Relaxed structures: P-6m2 GaSe(0001) on Fd-3m C(111)

4 cells of GaSe(0001) on 9 of C(111), with [11-20] along [10-1]; the film is strained by +0.4% and +0.4% in the plane and −0.1% along its normal. The learned potential PET-MAD placed the film on the substrate, for up to three pairs of terminations. DFT then relaxed up to 6 Å on each side of the interface, with the rest of the substrate held and the rest of the film rigid, and the same atoms of each slab alone.

The interface (126 C, 32 Ga, 9 H and 32 Se atoms), relaxed in r2SCAN+rVV10:
199
Lattice="7.5494 0 0 -3.7747 6.5379 0 0 0 60.48" pbc="T T F"
H 1.26 0.726 7.338
H 3.776 0.726 7.338
H 6.293 0.726 7.338
H 0.002 2.905 7.338
H 2.518 2.905 7.338
H 5.035 2.905 7.338
H -1.257 5.085 7.338
H 1.26 5.085 7.338
H 3.776 5.085 7.338
C 1.259 0.726 8.438
C 3.775 0.726 8.438
C 6.292 0.726 8.438
C 0 2.905 8.438
C 2.517 2.905 8.438
C 5.033 2.905 8.438
C -1.258 5.085 8.438
C 1.259 5.085 8.438
C 3.775 5.085 8.438
C 0.001 1.452 8.922
C 2.517 1.452 8.922
C 5.034 1.452 8.922
C -1.258 3.631 8.922
C 1.259 3.631 8.922
C 3.775 3.631 8.922
C -2.516 5.811 8.922
C 0.001 5.811 8.922
C 2.517 5.811 8.922
C 0 1.452 10.464
C 2.517 1.452 10.464
C 5.033 1.452 10.464
C -1.258 3.632 10.464
C 1.258 3.632 10.464
C 3.775 3.632 10.464
C -2.516 5.811 10.464
C 0 5.811 10.464
C 2.517 5.811 10.464
C 0 0 10.976
C 2.517 0 10.976
C 5.033 0 10.976
C -1.258 2.179 10.976
C 1.259 2.179 10.976
C 3.775 2.179 10.976
C -2.516 4.358 10.976
C 0 4.358 10.976
C 2.517 4.358 10.976
C 0 0 12.514
C 2.517 0 12.514
C 5.033 0 12.514
C -1.258 2.179 12.514
C 1.258 2.179 12.514
C 3.775 2.179 12.514
C -2.517 4.359 12.514
C 0 4.359 12.514
C 2.516 4.359 12.514
C 1.258 0.726 13.028
C 3.775 0.726 13.028
C 6.291 0.726 13.028
C 0 2.906 13.028
C 2.516 2.906 13.028
C 5.033 2.906 13.028
C -1.258 5.085 13.028
C 1.258 5.085 13.028
C 3.775 5.085 13.028
C 1.258 0.726 14.569
C 3.775 0.726 14.569
C 6.291 0.726 14.569
C 0 2.906 14.569
C 2.516 2.906 14.569
C 5.033 2.906 14.569
C -1.258 5.085 14.569
C 1.258 5.085 14.569
C 3.775 5.085 14.569
C 0 1.453 15.082
C 2.517 1.453 15.082
C 5.033 1.453 15.082
C -1.258 3.632 15.082
C 1.258 3.632 15.082
C 3.775 3.632 15.082
C -2.517 5.811 15.082
C 0 5.811 15.082
C 2.517 5.811 15.082
C 0 1.453 16.623
C 2.517 1.453 16.623
C 5.033 1.453 16.623
C -1.258 3.632 16.623
C 1.258 3.632 16.623
C 3.775 3.632 16.623
C -2.517 5.811 16.623
C 0 5.811 16.623
C 2.517 5.811 16.623
C 0 0 17.137
C 2.517 0 17.137
C 5.033 0 17.137
C -1.258 2.179 17.137
C 1.258 2.179 17.137
C 3.775 2.179 17.137
C -2.517 4.359 17.137
C 0 4.359 17.137
C 2.516 4.359 17.137
C 5.031 0 18.689
C 1.259 2.179 18.688
C 3.773 2.18 18.686
C 6.289 2.181 18.689
C -2.516 4.359 18.684
C -0.003 4.359 18.686
C 2.517 4.357 18.688
C -3.774 6.537 18.689
C -1.259 6.537 18.684
C 1.261 0.726 19.186
C 3.771 0.726 19.18
C 6.29 0.727 19.188
C -0.001 2.909 19.183
C 2.517 2.905 19.18
C 5.03 2.909 19.179
C -1.259 5.085 19.181
C 1.254 5.082 19.18
C 3.777 5.081 19.187
C 1.247 0.718 20.803
C 3.78 0.718 20.814
C 6.294 0.723 20.795
C -0.005 2.903 20.815
C 2.511 2.909 20.829
C 5.041 2.905 20.813
C -1.258 5.085 20.795
C 1.258 5.089 20.812
C 3.775 5.095 20.804
C -0.006 1.447 21.196
C 2.509 1.441 21.175
C 5.043 1.447 21.176
C -1.256 3.634 21.156
C 1.251 3.637 21.164
C 3.781 3.642 21.17
C -2.517 5.809 21.193
C 0.002 5.805 21.161
C 2.516 5.816 21.194
Se 2.245 0.934 23.484
Se 6.053 0.925 23.475
Se 4.142 4.228 23.494
Se 0.367 4.211 23.551
Ga -1.527 3.093 24.683
Ga 2.26 3.119 24.688
Ga -3.431 6.4 24.739
Ga 0.39 6.406 24.688
Ga -1.547 3.119 27.144
Ga 2.241 3.116 27.147
Ga 0.344 6.399 27.147
Ga -3.426 6.391 27.174
Se 2.233 0.942 28.302
Se 6.008 0.942 28.302
Se 0.346 4.211 28.302
Se 4.121 4.211 28.302
Se -1.542 3.121 31.574
Se 2.233 3.121 31.574
Se -3.429 6.39 31.574
Se 0.346 6.39 31.574
Ga 0.346 2.031 32.726
Ga 4.12 2.031 32.726
Ga -1.542 5.3 32.726
Ga 2.233 5.3 32.726
Ga 0.347 2.032 35.158
Ga 4.122 2.032 35.158
Ga -1.54 5.301 35.158
Ga 2.234 5.301 35.158
Se -1.54 3.122 36.31
Se 2.234 3.122 36.31
Se -3.428 6.391 36.31
Se 0.347 6.391 36.31
Se 2.234 0.942 39.582
Se 6.009 0.942 39.582
Se 0.347 4.211 39.582
Se 4.121 4.211 39.582
Ga -1.541 3.121 40.735
Ga 2.234 3.121 40.735
Ga -3.428 6.39 40.735
Ga 0.347 6.39 40.735
Ga -1.541 3.122 43.168
Ga 2.234 3.122 43.168
Ga -3.428 6.391 43.168
Ga 0.346 6.391 43.168
Se 2.233 0.942 44.321
Se 6.008 0.942 44.321
Se 0.346 4.211 44.321
Se 4.121 4.211 44.321
Se -1.542 3.121 47.593
Se 2.233 3.121 47.593
Se -3.429 6.39 47.593
Se 0.346 6.39 47.593
Ga 0.347 2.031 48.747
Ga 4.121 2.031 48.747
Ga -1.541 5.3 48.747
Ga 2.234 5.3 48.747
Ga 0.343 2.034 51.188
Ga 4.118 2.034 51.188
Ga -1.544 5.303 51.188
Ga 2.231 5.303 51.188
Se -1.543 3.124 52.343
Se 2.232 3.124 52.343
Se -3.43 6.393 52.343
Se 0.344 6.393 52.343

The strained slab of P-6m2 GaSe(0001) alone (32 Ga and 32 Se atoms), relaxed in r2SCAN+rVV10:
64
Lattice="7.5494 0 0 -3.7747 6.5379 0 0 0 43.2" pbc="T T F"
Se 2.174 0.927 7.227
Se 5.95 0.927 7.228
Se 0.287 4.197 7.228
Se 4.062 4.196 7.228
Ga -1.6 3.107 8.378
Ga 2.174 3.106 8.378
Ga -3.487 6.375 8.379
Ga 0.287 6.376 8.378
Ga -1.601 3.107 10.809
Ga 2.174 3.107 10.809
Ga -3.488 6.376 10.809
Ga 0.286 6.376 10.809
Se 2.174 0.928 11.958
Se 5.949 0.928 11.958
Se 0.287 4.197 11.958
Se 4.061 4.197 11.958
Se -1.601 3.106 15.23
Se 2.174 3.106 15.23
Se -3.488 6.375 15.23
Se 0.286 6.375 15.23
Ga 0.286 2.017 16.382
Ga 4.061 2.017 16.382
Ga -1.601 5.286 16.382
Ga 2.174 5.286 16.382
Ga 0.288 2.018 18.815
Ga 4.062 2.018 18.815
Ga -1.6 5.287 18.815
Ga 2.175 5.287 18.815
Se -1.6 3.107 19.966
Se 2.175 3.107 19.966
Se -3.487 6.376 19.966
Se 0.288 6.376 19.966
Se 2.175 0.928 23.239
Se 5.949 0.928 23.239
Se 0.287 4.197 23.239
Se 4.062 4.197 23.239
Ga -1.6 3.107 24.391
Ga 2.175 3.107 24.391
Ga -3.487 6.376 24.391
Ga 0.287 6.376 24.391
Ga -1.601 3.107 26.825
Ga 2.174 3.107 26.825
Ga -3.488 6.376 26.825
Ga 0.287 6.376 26.825
Se 2.174 0.928 27.977
Se 5.949 0.928 27.977
Se 0.287 4.197 27.977
Se 4.061 4.197 27.977
Se -1.601 3.106 31.249
Se 2.174 3.106 31.249
Se -3.488 6.375 31.249
Se 0.286 6.375 31.249
Ga 0.287 2.017 32.403
Ga 4.062 2.017 32.403
Ga -1.6 5.286 32.403
Ga 2.175 5.286 32.403
Ga 0.284 2.019 34.845
Ga 4.059 2.019 34.845
Ga -1.603 5.288 34.845
Ga 2.171 5.288 34.845
Se -1.602 3.11 36
Se 2.172 3.11 36
Se -3.49 6.378 36
Se 0.285 6.378 36

The strained slab of P-6m2 GaSe(0001) alone (32 Ga and 32 Se atoms), relaxed in r2SCAN+rVV10:
64
Lattice="7.5494 0 0 -3.7747 6.5379 0 0 0 43.2" pbc="T T F"
Se 1.264 0.314 7.204
Se 5.039 0.315 7.205
Se -0.623 3.583 7.205
Se 3.153 3.583 7.204
Ga 1.264 2.493 8.359
Ga 5.038 2.493 8.36
Ga -0.624 5.763 8.359
Ga 3.151 5.762 8.359
Ga 1.266 2.491 10.799
Ga 5.041 2.49 10.8
Ga -0.621 5.759 10.8
Ga 3.154 5.759 10.8
Se 1.266 0.312 11.954
Se 5.04 0.312 11.954
Se -0.621 3.58 11.954
Se 3.153 3.58 11.954
Se -0.622 1.401 15.226
Se 3.153 1.401 15.226
Se -2.509 4.67 15.226
Se 1.265 4.67 15.226
Ga 1.265 0.311 16.379
Ga 5.04 0.311 16.379
Ga -0.622 3.58 16.379
Ga 3.153 3.58 16.379
Ga 1.265 0.311 18.812
Ga 5.04 0.311 18.812
Ga -0.622 3.58 18.812
Ga 3.152 3.58 18.812
Se -0.622 1.401 19.964
Se 3.152 1.401 19.964
Se -2.51 4.67 19.964
Se 1.265 4.67 19.964
Se 1.264 0.311 23.236
Se 5.039 0.311 23.236
Se -0.623 3.579 23.236
Se 3.152 3.579 23.236
Ga 1.264 2.49 24.388
Ga 5.039 2.49 24.388
Ga -0.623 5.759 24.388
Ga 3.152 5.759 24.388
Ga 1.266 2.491 26.821
Ga 5.04 2.491 26.821
Ga -0.622 5.76 26.821
Ga 3.153 5.76 26.821
Se 1.266 0.312 27.972
Se 5.04 0.312 27.972
Se -0.621 3.58 27.972
Se 3.153 3.58 27.972
Se -0.622 1.401 31.245
Se 3.153 1.401 31.245
Se -2.509 4.67 31.245
Se 1.265 4.67 31.245
Ga 1.267 0.311 32.399
Ga 5.041 0.311 32.399
Ga -0.621 3.58 32.399
Ga 3.154 3.58 32.399
Ga 1.263 0.314 34.84
Ga 5.038 0.314 34.84
Ga -0.624 3.583 34.84
Ga 3.151 3.583 34.84
Se -0.623 1.404 35.996
Se 3.152 1.404 35.996
Se -2.51 4.673 35.996
Se 1.264 4.673 35.996
